Relaxed structures from a DFT study of a Ga dangling bond (backed by three N) near the interface of SiO2 on the polar faces of Al0.25Ga0.75N

They can include metastable forms and reference structures, such as a clean host or a free molecule. Learned potentials proposed many of the starting structures, and made any amorphous part.

A reaction's end (Al20FGa59H6N75O73Si33, net moment 1 μB), relaxed in r2SCAN:
267
Lattice="11.4786 0 0 -0.4415 11.4701 0 0.8757 -0.6175 24.9292" pbc="T T T"
N 2.273 8.841 0.431
N 8.472 7.181 0.484
N 4.597 11.06 0.571
N 9.377 4.159 0.671
N 6.218 4.897 0.735
N 3.27 5.72 0.707
N 0.134 6.448 0.687
N 5.401 7.932 0.67
N 1.008 3.398 0.833
N 10.729 9.565 0.827
N 7.758 10.321 0.821
N 1.847 0.413 0.853
N 10.347 1.137 0.914
N 7.198 1.905 0.852
N 4.106 2.704 0.947
Ga 8.006 5.409 1.242
Ga 1.894 7.034 1.249
Ga 10.268 7.715 1.219
Ga 4.069 9.298 1.199
Ga 6.767 0.085 1.329
Ga 3.716 0.852 1.286
Ga 11.128 4.702 1.323
Ga 7.194 8.516 1.293
Al 1.025 10.067 1.269
Al 0.566 1.66 1.442
Ga 8.985 2.395 1.387
Ga 2.758 3.981 1.417
Al 4.994 6.176 1.363
Al 9.459 10.858 1.414
Ga 5.884 3.173 1.487
N 8.005 5.455 3.229
N 1.944 7.02 3.238
N 10.247 7.727 3.198
N 7.129 8.49 3.241
N 4.077 9.232 3.202
N 1.072 9.99 3.185
N 6.743 0.096 3.28
N 3.697 0.862 3.264
N 0.599 1.655 3.304
N 8.943 2.414 3.33
N 11.142 4.698 3.27
N 4.977 6.225 3.264
N 9.415 10.803 3.288
N 5.879 3.214 3.399
N 2.778 4.007 3.35
Al 5.392 7.995 3.85
Ga 10.752 9.509 3.843
Ga 1.921 0.337 3.857
Ga 10.295 1.135 3.904
Ga 7.179 1.881 3.948
Ga 4.091 2.66 3.929
Ga 1.003 3.445 3.933
Ga 9.363 4.218 3.906
Al 6.288 4.983 3.907
Al 3.233 5.758 3.896
Ga 0.138 6.489 3.858
Ga 8.485 7.229 3.873
Al 2.354 8.767 3.863
Ga 7.629 10.282 3.889
Ga 4.541 11.028 3.897
N 1.904 0.351 5.803
N 10.286 1.131 5.837
N 6.29 4.982 5.803
N 3.2 5.769 5.801
N 0.16 6.462 5.837
N 8.487 7.253 5.827
N 5.378 8.036 5.763
N 2.373 8.748 5.787
N 10.739 9.522 5.792
N 7.583 10.32 5.844
N 7.158 1.851 5.884
N 4.08 2.659 5.871
N 0.965 3.457 5.866
N 9.412 4.227 5.855
N 4.561 11.017 5.866
Ga 8.947 2.411 6.436
Ga 2.752 3.972 6.445
Al 11.152 4.708 6.436
Al 1.901 7.001 6.412
Ga 10.268 7.748 6.427
Al 4.103 9.264 6.439
Ga 1.028 10.039 6.427
Ga 9.39 10.8 6.405
Al 6.727 0.1 6.456
Ga 3.663 0.851 6.465
Ga 0.583 1.634 6.45
Ga 5.862 3.195 6.476
Ga 8.044 5.469 6.495
Ga 4.978 6.257 6.493
Ga 7.139 8.518 6.467
N 6.721 0.122 8.348
N 11.152 4.684 8.325
N 1.905 6.988 8.321
N 9.384 10.799 8.335
N 3.629 0.896 8.422
N 0.612 1.594 8.395
N 8.94 2.406 8.357
N 5.827 3.234 8.433
N 2.782 3.936 8.385
N 10.236 7.768 8.381
N 7.095 8.491 8.434
N 4.136 9.239 8.354
N 1.025 10.101 8.386
N 7.995 5.446 8.452
N 5.028 6.254 8.491
Ga 10.271 1.122 8.946
Al 4.081 2.685 8.939
Ga 0.106 6.477 8.901
Al 1.906 0.367 9.025
Ga 7.172 1.916 9.008
Ga 1.004 3.407 9.016
Ga 9.384 4.179 9.007
Ga 3.241 5.703 9.036
Ga 2.34 8.794 8.957
Ga 10.722 9.568 8.985
Ga 7.613 10.299 8.967
Ga 4.528 11.05 9.003
Al 6.282 4.953 9.128
Ga 8.458 7.24 9.052
Al 5.386 8.019 9.137
N 4.052 2.724 10.787
N 0.137 6.522 10.849
N 10.267 1.138 10.854
N 9.406 4.12 10.923
N 2.324 8.743 10.899
N 10.694 9.58 10.947
N 7.628 10.307 10.879
N 1.917 0.388 10.958
N 7.228 1.922 10.955
N 0.965 3.346 10.961
N 3.169 5.742 11.029
N 8.486 7.229 11.028
N 4.501 11.035 10.98
N 6.286 4.931 11.092
N 5.335 8.08 11.118
Al 1.864 7.004 11.215
Ga 3.721 0.968 11.41
Ga 10.273 7.773 11.421
Ga 6.739 0.13 11.513
Al 0.522 1.574 11.521
Al 8.985 2.379 11.539
Ga 11.169 4.689 11.512
Ga 9.359 10.857 11.484
Ga 5.791 3.078 11.594
Ga 2.722 3.901 11.662
Ga 8.121 5.391 11.678
Ga 7.181 8.563 11.664
Al 3.953 9.344 11.693
Ga 1.043 10.068 11.695
Ga 4.955 6.229 11.798
O 5.16 2.023 13.058
O 11.708 1.111 13.166
O 9.244 2.158 13.24
H 2.771 3.77 13.18
O 11.365 5.25 13.224
O 3.119 9.643 13.244
O 6.914 -0.167 13.269
H 11.411 9.003 13.298
O 8.688 5.289 13.389
F 10.788 8.231 13.355
O 7.646 8.897 13.41
O 5.018 6.083 13.623
O 9.122 11.071 13.632
Si 10.285 1.14 13.925
Si 7.567 10.394 13.996
Si 10.084 5.252 14.195
Si 5.283 2.229 14.674
Si 3.201 9.197 14.816
O 6.431 3.392 14.868
O 3.281 7.595 14.861
Si 4.217 6.287 15.012
O 3.794 2.598 15.201
O 10.229 3.986 15.183
O 3.116 5.112 15.237
O 10.107 6.546 15.198
O 4.598 9.829 15.265
O 5.707 0.94 15.536
O 10.61 1.454 15.477
O 7.12 10.502 15.549
O 1.218 3.175 15.675
Si 2.761 3.658 15.844
O 1.947 9.565 15.809
Si 11.123 2.931 15.992
O 7.831 5.525 15.975
Si 5.58 10.889 15.96
Si 7.197 4.011 16.16
O 5.176 6.466 16.347
Si 8.998 6.646 16.35
O 8.68 8.242 16.596
O 10.948 9.676 16.685
O 8.231 2.941 16.797
Si 1.023 9.413 17.152
O 6.033 4.191 17.279
O 3.023 3.744 17.418
Si 9.509 9.385 17.42
O 5.267 10.675 17.511
O 10.72 3.063 17.566
Si 5.684 5.71 17.72
O 9.559 6.163 17.792
O 8.603 10.7 17.759
O 1.115 7.958 17.917
Si 9.187 2.937 18.122
O 1.509 10.557 18.219
O 7.005 6.247 18.549
O 4.448 5.634 18.745
Si 3.184 4.614 18.75
O 1.891 5.565 18.94
O 9.956 8.893 18.904
O 9.068 1.569 18.951
Si 8.522 5.755 18.972
Si 5.536 -0.389 19.054
Si 8.571 0.047 19.108
O 8.691 4.142 19.105
O 4.568 0.914 19.176
Si 1.447 7.084 19.27
O 7.016 0.068 19.469
Si 1.77 -0.349 19.741
O 3.442 3.465 19.843
O 4.566 9.744 19.838
O 2.147 1.211 19.931
O 2.672 7.85 19.999
Si 3.626 1.884 20.096
Si 10.07 9.82 20.24
O 11.288 10.865 20.189
O 8.991 6.487 20.33
O 11.665 6.858 20.293
O 8.779 10.76 20.387
Si 3.347 9.133 20.722
O 2.25 10.318 20.796
Si 10.284 7.106 21.091
O 10.195 8.698 21.374
O 4.329 1.921 21.545
O 5.755 -0.254 22.095
O 3.66 8.67 22.256
Si 5.237 1.165 22.617
O 10.156 6.447 22.604
O 6.162 8.631 23.138
O 5.335 4.171 23.229
O 1.548 7.314 23.219
O 11.487 4.246 23.276
O 2.739 4.71 23.326
O 6.446 1.93 23.388
O 10.168 1.911 23.37
O 8.771 4.108 23.363
O 7.404 6.254 23.383
O 1.532 0.887 23.479
O 4.683 6.6 23.519
O 8.744 8.329 23.535
Si 2.683 8.388 23.537
Ga 6.001 10.363 23.517
O 8.185 -0.563 23.551
O 1.98 9.869 23.648
O 10.324 10.356 23.607
Ga 7.011 3.719 23.719
Ga 1.171 5.574 23.66
Si 8.962 6.744 23.669
O 4.115 0.657 23.753
Si 10.194 3.457 23.782
Si 4.191 5.073 23.832
Si 6.149 7.231 23.82
Ga 11.265 0.599 23.861
Si 2.695 -0.052 24.022
Si 8.85 9.857 23.977
H 1.914 2.772 24.737
H 11.552 9.039 24.735
H 8.031 1.263 24.756
H 5.073 2.14 24.864

A reaction's end (Al20FGa59H5N75O73Si33), relaxed in r2SCAN:
266
Lattice="11.4786 0 0 -0.4415 11.4701 0 0.8757 -0.6175 24.9292" pbc="T T T"
N 2.281 8.83 0.445
N 8.477 7.165 0.486
N 4.606 11.051 0.587
N 9.384 4.145 0.687
N 6.223 4.881 0.748
N 3.277 5.706 0.72
N 0.142 6.435 0.705
N 5.405 7.919 0.684
N 1.015 3.381 0.849
N 10.736 9.552 0.844
N 7.766 10.311 0.842
N 1.86 0.403 0.865
N 10.355 1.121 0.932
N 7.206 1.891 0.871
N 4.115 2.684 0.954
Ga 10.274 7.701 1.232
Ga 4.077 9.288 1.215
Ga 3.725 0.836 1.311
Ga 11.137 4.687 1.34
Ga 8.012 5.396 1.255
Ga 1.903 7.021 1.266
Ga 7.202 8.501 1.306
Al 1.033 10.055 1.281
Ga 6.774 0.071 1.352
Ga 8.994 2.38 1.408
Ga 2.768 3.962 1.425
Al 5.002 6.162 1.376
Al 9.467 10.842 1.437
Al 0.576 1.644 1.461
Ga 5.891 3.158 1.504
N 8.014 5.438 3.247
N 10.255 7.71 3.213
N 4.09 9.215 3.219
N 1.082 9.972 3.199
N 6.757 0.076 3.304
N 3.708 0.843 3.286
N 0.609 1.632 3.324
N 11.152 4.676 3.287
N 4.989 6.207 3.276
N 1.954 7.002 3.255
N 7.142 8.472 3.259
N 9.427 10.782 3.312
N 8.955 2.391 3.353
N 5.889 3.195 3.417
N 2.789 3.985 3.358
Ga 1.932 0.315 3.881
Ga 10.307 1.111 3.932
Ga 1.016 3.423 3.95
Ga 9.372 4.197 3.924
Al 6.297 4.966 3.926
Al 3.245 5.735 3.904
Ga 0.145 6.47 3.872
Ga 8.497 7.21 3.895
Al 5.405 7.975 3.868
Al 2.365 8.751 3.877
Ga 10.765 9.489 3.865
Ga 7.644 10.261 3.917
Ga 4.554 11.01 3.919
Ga 7.19 1.861 3.97
Ga 4.1 2.643 3.951
N 1.92 0.323 5.827
N 6.297 4.962 5.825
N 3.215 5.741 5.802
N 0.164 6.437 5.848
N 5.394 8.011 5.782
N 2.388 8.729 5.8
N 10.757 9.496 5.817
N 10.302 1.096 5.869
N 7.17 1.826 5.907
N 4.09 2.64 5.893
N 0.981 3.428 5.881
N 9.419 4.198 5.872
N 8.505 7.232 5.855
N 7.606 10.295 5.878
N 4.58 10.998 5.887
Al 11.164 4.676 6.445
Al 1.916 6.971 6.405
Al 6.747 0.074 6.486
Ga 3.679 0.83 6.486
Ga 0.601 1.606 6.478
Ga 8.961 2.38 6.457
Ga 5.873 3.172 6.495
Ga 2.763 3.957 6.476
Ga 8.054 5.445 6.511
Ga 4.978 6.233 6.523
Ga 10.286 7.727 6.461
Ga 7.152 8.493 6.495
Al 4.121 9.242 6.454
Ga 1.043 10.013 6.458
Ga 9.415 10.765 6.451
N 11.162 4.637 8.325
N 1.92 6.949 8.286
N 6.75 0.09 8.382
N 3.649 0.874 8.444
N 0.633 1.552 8.423
N 8.959 2.362 8.378
N 2.791 3.925 8.416
N 10.261 7.748 8.429
N 4.164 9.218 8.361
N 1.05 10.069 8.427
N 9.426 10.747 8.397
N 5.84 3.208 8.451
N 8.003 5.421 8.469
N 5.019 6.232 8.524
N 7.113 8.464 8.467
Ga 0.15 6.428 8.899
Ga 2.368 8.72 8.944
Ga 10.294 1.085 8.984
Ga 7.187 1.893 9.029
Al 4.089 2.669 8.96
Ga 1.018 3.368 9.037
Ga 9.395 4.146 9.007
Ga 7.642 10.266 9.011
Ga 4.545 11.026 9.021
Al 1.938 0.338 9.06
Al 6.279 4.933 9.14
Ga 3.212 5.706 9.115
Ga 8.474 7.211 9.073
Ga 10.774 9.53 9.059
Al 5.397 7.994 9.158
N 4.056 2.711 10.803
N 0.153 6.426 10.803
N 2.38 8.668 10.836
N 10.289 1.08 10.892
N 9.398 4.075 10.917
N 7.686 10.268 10.93
N 1.961 0.339 11.009
N 7.241 1.899 10.978
N 0.971 3.279 10.981
N 4.531 11.019 11.005
N 6.278 4.914 11.095
N 3.124 5.747 11.097
N 8.509 7.208 11.063
N 5.346 8.066 11.153
N 10.816 9.519 11.166
Ga 10.335 7.671 11.379
Ga 6.779 0.102 11.524
Ga 3.768 0.969 11.487
Ga 11.167 4.63 11.485
Al 1.783 7.011 11.536
Al 0.544 1.51 11.566
Al 9.005 2.342 11.558
Ga 5.797 3.062 11.597
Al 3.941 9.329 11.64
Ga 1.223 9.979 11.646
Ga 9.413 10.808 11.582
Ga 2.716 3.892 11.683
Ga 8.114 5.349 11.668
Ga 7.195 8.534 11.71
Ga 4.928 6.201 11.814
F 1.127 7.641 12.986
O 5.109 1.997 13.062
O 2.742 9.817 13.095
O 11.717 0.956 13.193
H 2.729 3.71 13.198
O 11.307 5.159 13.204
O 6.945 -0.094 13.291
O 9.313 2.147 13.254
O 8.627 5.206 13.385
O 7.587 8.908 13.466
O 5.029 6.027 13.638
O 9.094 11.052 13.752
Si 10.304 1.104 13.971
Si 7.513 10.405 14.056
Si 10.035 5.25 14.165
O 3.419 7.771 14.639
Si 5.244 2.313 14.665
Si 3.037 9.324 14.673
O 6.411 3.462 14.78
O 4.378 10.163 14.935
Si 4.194 6.388 14.971
O 10.032 6.635 15.057
O 3.769 2.758 15.165
O 3.022 5.283 15.245
O 10.184 4.075 15.256
O 10.64 1.51 15.495
O 5.685 1.081 15.605
O 6.935 10.483 15.573
O 1.183 3.28 15.67
Si 2.719 3.797 15.82
O 1.893 9.552 15.799
O 7.768 5.622 15.897
Si 5.4 10.971 15.88
Si 11.1 3.001 16.011
Si 7.153 4.102 16.078
O 5.094 6.592 16.343
Si 8.954 6.723 16.252
O 8.648 8.317 16.511
O 8.18 3.036 16.735
O 10.938 9.691 16.657
O 5.969 4.284 17.178
Si 0.991 9.412 17.154
O 2.995 3.828 17.391
Si 9.488 9.43 17.358
O 4.934 10.601 17.374
O 10.669 3.091 17.582
O 8.632 10.785 17.642
Si 5.627 5.787 17.679
O 9.507 6.227 17.699
O 1.086 7.954 17.908
Si 9.111 2.999 18.074
O 1.475 10.551 18.229
O 6.96 6.32 18.486
O 4.421 5.668 18.74
Si 3.159 4.644 18.754
Si 5.408 -0.425 18.927
O 8.918 1.629 18.888
Si 8.478 5.825 18.894
O 9.882 8.933 18.854
Si 8.503 0.08 18.979
O 8.63 4.214 19.047
O 1.855 5.572 18.982
O 4.511 0.918 19.123
O 6.93 -0.02 19.202
Si 1.404 7.096 19.275
Si 1.717 -0.348 19.75
O 3.421 3.462 19.813
O 4.489 9.753 19.806
O 2.112 1.208 19.942
O 2.627 7.855 20.007
Si 3.597 1.88 20.076
Si 9.979 9.862 20.191
O 11.223 10.881 20.17
O 8.942 6.536 20.262
O 11.606 6.916 20.279
O 8.693 10.818 20.284
Si 3.296 9.139 20.724
O 2.184 10.312 20.814
Si 10.212 7.149 21.059
O 10.074 8.741 21.333
O 4.332 1.902 21.512
O 5.779 -0.259 22.084
O 3.645 8.674 22.249
Si 5.237 1.155 22.597
O 10.105 6.462 22.559
O 5.339 4.173 23.235
O 1.552 7.304 23.232
O 6.145 8.629 23.159
O 11.469 4.269 23.286
O 2.741 4.692 23.341
O 6.438 1.926 23.378
O 10.185 1.907 23.382
O 8.77 4.1 23.381
O 7.391 6.247 23.391
O 1.536 0.874 23.497
O 4.67 6.598 23.535
Si 2.689 8.377 23.547
Ga 6.006 10.367 23.524
O 8.193 -0.57 23.567
O 8.729 8.322 23.562
O 10.328 10.342 23.622
O 4.118 0.643 23.735
Ga 7.009 3.707 23.729
Ga 1.179 5.566 23.677
Si 8.95 6.735 23.67
O 1.983 9.856 23.669
Si 10.197 3.452 23.797
Si 4.192 5.065 23.846
Si 6.14 7.226 23.835
Ga 11.27 0.586 23.881
Si 2.703 -0.063 24.032
Si 8.854 9.848 23.998
H 8.043 1.247 24.774
H 1.919 2.751 24.752
H 11.557 9.029 24.752
H 5.087 2.11 24.87

A reaction's end (Al20FGa59H6N75O73Si33, net moment 1 μB), relaxed in HSE06:
267
Lattice="11.4786 0 0 -0.4415 11.4701 0 0.8757 -0.6175 24.9292" pbc="T T T"
N 8.489 7.168 0.489
N 2.297 8.828 0.458
N 4.616 11.052 0.6
N 9.396 4.147 0.694
N 3.289 5.705 0.728
N 0.157 6.435 0.715
N 5.416 7.92 0.697
N 6.233 4.881 0.755
N 1.876 0.405 0.879
N 10.364 1.125 0.942
N 7.216 1.892 0.881
N 1.026 3.382 0.861
N 10.749 9.553 0.852
N 7.776 10.309 0.856
N 4.125 2.681 0.964
Ga 10.287 7.702 1.239
Ga 4.088 9.288 1.226
Ga 3.738 0.835 1.327
Ga 11.148 4.688 1.347
Ga 8.022 5.398 1.255
Ga 1.916 7.022 1.276
Ga 7.213 8.499 1.313
Al 1.046 10.054 1.288
Ga 6.785 0.073 1.361
Ga 9.004 2.383 1.415
Ga 2.78 3.962 1.434
Al 5.012 6.161 1.383
Al 9.48 10.844 1.442
Al 0.585 1.643 1.469
Ga 5.9 3.158 1.509
N 8.024 5.438 3.244
N 10.263 7.707 3.215
N 4.096 9.215 3.225
N 1.092 9.97 3.205
N 6.763 0.075 3.309
N 3.716 0.841 3.296
N 0.617 1.631 3.33
N 11.159 4.679 3.29
N 4.995 6.206 3.281
N 1.962 7.001 3.26
N 7.149 8.471 3.26
N 9.435 10.781 3.314
N 8.963 2.393 3.356
N 5.898 3.193 3.419
N 2.797 3.986 3.366
Ga 1.939 0.313 3.882
Ga 10.313 1.109 3.931
Ga 1.02 3.425 3.95
Ga 9.38 4.198 3.926
Al 6.307 4.964 3.923
Al 3.251 5.737 3.912
Ga 0.153 6.47 3.878
Ga 8.502 7.209 3.896
Al 5.411 7.975 3.868
Al 2.373 8.746 3.885
Ga 10.771 9.487 3.864
Ga 7.65 10.261 3.917
Ga 4.563 11.006 3.925
Ga 7.198 1.861 3.972
Ga 4.11 2.643 3.952
N 1.923 0.321 5.827
N 6.306 4.958 5.816
N 3.218 5.741 5.813
N 8.507 7.232 5.848
N 5.398 8.011 5.778
N 2.389 8.724 5.809
N 10.76 9.494 5.812
N 10.304 1.094 5.865
N 7.176 1.825 5.905
N 4.097 2.633 5.89
N 0.981 3.428 5.879
N 9.427 4.198 5.87
N 0.17 6.437 5.851
N 7.61 10.295 5.872
N 4.583 10.992 5.889
Al 11.168 4.681 6.45
Al 1.913 6.968 6.419
Ga 9.418 10.762 6.45
Al 6.752 0.071 6.482
Ga 3.682 0.824 6.48
Ga 0.601 1.605 6.469
Ga 8.967 2.38 6.453
Ga 5.88 3.172 6.488
Ga 2.766 3.946 6.458
Ga 8.062 5.446 6.508
Ga 4.994 6.233 6.503
Ga 10.287 7.727 6.462
Ga 7.157 8.494 6.49
Al 4.125 9.237 6.452
Ga 1.04 10.011 6.456
N 11.165 4.646 8.332
N 1.914 6.945 8.318
N 6.744 0.09 8.376
N 3.65 0.864 8.437
N 0.63 1.555 8.411
N 8.961 2.362 8.37
N 5.844 3.207 8.441
N 2.794 3.904 8.393
N 10.254 7.747 8.411
N 7.109 8.468 8.45
N 4.156 9.212 8.366
N 1.044 10.064 8.421
N 9.423 10.742 8.388
N 8.011 5.418 8.455
N 5.038 6.229 8.498
Al 4.096 2.658 8.94
Ga 0.107 6.443 8.932
Ga 2.361 8.736 8.926
Al 1.929 0.338 9.036
Ga 10.29 1.079 8.969
Ga 7.191 1.892 9.017
Ga 1.016 3.368 9.025
Ga 9.395 4.146 9.002
Ga 3.251 5.672 9.039
Ga 7.64 10.263 8.998
Ga 4.547 11.019 9.014
Al 6.296 4.932 9.131
Ga 8.477 7.215 9.084
Al 5.403 7.991 9.149
Ga 10.757 9.51 9.086
N 4.063 2.697 10.781
N 10.278 1.092 10.873
N 9.408 4.086 10.913
N 0.142 6.453 10.852
N 2.337 8.663 10.864
N 7.672 10.274 10.916
N 1.958 0.348 10.984
N 7.24 1.898 10.962
N 0.975 3.28 10.968
N 3.179 5.706 11.027
N 8.451 7.204 11.018
N 4.517 11.004 11.004
N 6.283 4.904 11.088
N 5.317 8.067 11.141
N 10.804 9.546 11.107
Al 1.846 6.934 11.22
Ga 3.758 0.958 11.435
Ga 6.775 0.101 11.512
Al 0.53 1.514 11.538
Al 9.006 2.351 11.54
Ga 11.177 4.644 11.484
Ga 9.411 10.808 11.542
Ga 5.802 3.06 11.579
Ga 2.726 3.868 11.649
Ga 8.124 5.376 11.646
Ga 1.155 10.013 11.595
Ga 10.265 7.685 11.738
Ga 7.187 8.53 11.683
Al 3.922 9.319 11.655
Ga 4.954 6.201 11.791
O 5.114 2.036 13.054
O 2.707 9.747 13.104
O 11.714 0.938 13.161
O 9.329 2.154 13.234
H 2.764 3.752 13.174
O 11.354 5.101 13.229
O 6.94 -0.062 13.281
O 8.655 5.194 13.371
O 7.528 8.927 13.448
O 4.993 6.057 13.621
O 9.079 11.055 13.731
Si 10.305 1.093 13.94
F 0.517 8.007 13.939
Si 7.497 10.421 14.033
Si 10.053 5.201 14.146
H 11.304 7.55 14.415
Si 5.245 2.32 14.653
O 3.356 7.749 14.674
Si 3.032 9.316 14.689
O 6.415 3.464 14.791
O 4.395 10.131 14.907
Si 4.176 6.384 14.967
O 10.104 6.604 15.063
O 3.773 2.76 15.165
O 3.015 5.27 15.241
O 10.189 4.062 15.269
O 10.653 1.496 15.464
O 5.662 1.071 15.579
O 6.931 10.496 15.558
O 1.188 3.265 15.684
Si 2.72 3.788 15.823
O 7.813 5.617 15.876
O 1.954 9.602 15.86
Si 5.392 10.966 15.856
Si 11.105 2.974 16.006
Si 7.172 4.103 16.073
O 5.095 6.579 16.33
Si 8.991 6.707 16.253
O 8.71 8.303 16.493
O 8.189 3.035 16.728
O 10.975 9.682 16.654
O 6.001 4.297 17.176
Si 1.022 9.43 17.183
O 3.001 3.839 17.392
Si 9.525 9.43 17.351
O 4.915 10.608 17.351
O 10.671 3.052 17.575
O 8.653 10.772 17.625
Si 5.638 5.792 17.669
O 9.528 6.211 17.697
O 1.115 7.966 17.924
Si 9.114 2.984 18.067
O 1.465 10.568 18.264
O 6.979 6.324 18.465
O 4.44 5.664 18.735
Si 3.175 4.645 18.756
O 9.916 8.946 18.848
Si 5.404 -0.431 18.906
O 8.899 1.615 18.873
Si 8.489 5.814 18.886
Si 8.505 0.062 18.956
O 8.641 4.204 19.036
O 1.876 5.578 18.995
O 4.525 0.919 19.124
O 6.935 -0.058 19.168
Si 1.42 7.099 19.289
Si 1.719 -0.34 19.785
O 3.438 3.458 19.806
O 4.479 9.759 19.799
O 2.134 1.209 19.974
O 2.639 7.852 20.026
Si 3.619 1.88 20.081
O 8.956 6.527 20.247
Si 9.988 9.867 20.19
O 11.226 10.891 20.207
O 11.613 6.921 20.281
O 8.696 10.813 20.262
Si 3.303 9.141 20.735
O 2.184 10.303 20.831
Si 10.215 7.148 21.054
O 10.065 8.738 21.322
O 4.362 1.908 21.51
O 5.799 -0.248 22.107
O 3.656 8.68 22.258
Si 5.249 1.162 22.608
O 10.096 6.47 22.552
O 5.362 4.205 23.233
O 6.153 8.632 23.18
O 11.473 4.29 23.298
O 1.58 7.302 23.25
O 6.433 1.942 23.395
O 10.213 1.92 23.387
O 8.782 4.103 23.395
O 2.763 4.693 23.352
O 7.4 6.255 23.403
O 1.547 0.866 23.521
Ga 6.019 10.369 23.542
O 8.204 -0.569 23.591
O 4.675 6.612 23.556
O 8.737 8.327 23.573
Si 2.713 8.375 23.563
O 10.334 10.345 23.648
O 4.124 0.649 23.737
Ga 7.02 3.717 23.736
Ga 1.204 5.565 23.691
Si 8.956 6.742 23.676
O 2.01 9.853 23.693
Si 10.21 3.462 23.807
Ga 11.279 0.588 23.892
Si 4.209 5.074 23.856
Si 6.15 7.23 23.851
Si 8.863 9.849 24.019
Si 2.718 -0.064 24.05
H 8.053 1.244 24.787
H 1.93 2.742 24.767
H 11.571 9.036 24.763
H 5.097 2.099 24.881
